Relaxed point defects in Sr3Ca3RhPd2 (Pnma)

Each is one defect in a periodic cell, named by the atoms that it adds and removes. Nearby atoms may have rearranged, and its site needn't be the most stable one. Unless it was free, the lattice is the bulk crystal's, which may come from another functional.

One interstitial H atom (Ca12HPd8Rh4Sr12), relaxed in r2SCAN with the lattice free:
37
Lattice="0.0215 0 9.335 0 14.012 0 -8.0296 -14.012 -0.0183" pbc="T T T"
Ca -5.168 -8.14 0.589
Ca -5.128 -3.507 0.628
Ca -5.168 1.126 0.589
H -5.193 3.499 0.585
Rh -2.151 -3.507 1.076
Pd -2.14 1.145 1.091
Pd -2.14 5.853 1.091
Sr -7.754 -10.513 1.537
Sr -7.841 -5.768 1.581
Sr -7.841 -1.245 1.581
Sr -3.784 -5.757 3.036
Sr -3.784 -1.256 3.036
Sr -3.801 3.499 3.024
Pd -6.167 -8.167 3.524
Pd -6.167 1.154 3.524
Rh -6.161 -3.507 3.551
Ca -1.18 1.202 4.043
Ca -1.18 5.796 4.043
Ca -1.093 10.505 4.018
Ca -6.919 -10.513 5.217
Ca -6.83 -5.807 5.219
Ca -6.83 -1.207 5.219
Rh -1.811 3.499 5.745
Pd -1.819 -1.175 5.758
Pd -1.819 8.173 5.758
Sr -4.213 -3.507 6.227
Sr -4.188 1.244 6.269
Sr -4.188 5.754 6.269
Sr -0.162 1.232 7.69
Sr -0.162 5.767 7.69
Sr -0.17 10.505 7.733
Pd -5.834 -5.821 8.177
Pd -5.834 -1.193 8.177
Rh -5.77 3.499 8.312
Ca -2.799 -1.227 8.706
Ca -2.867 3.499 8.721
Ca -2.799 8.226 8.706
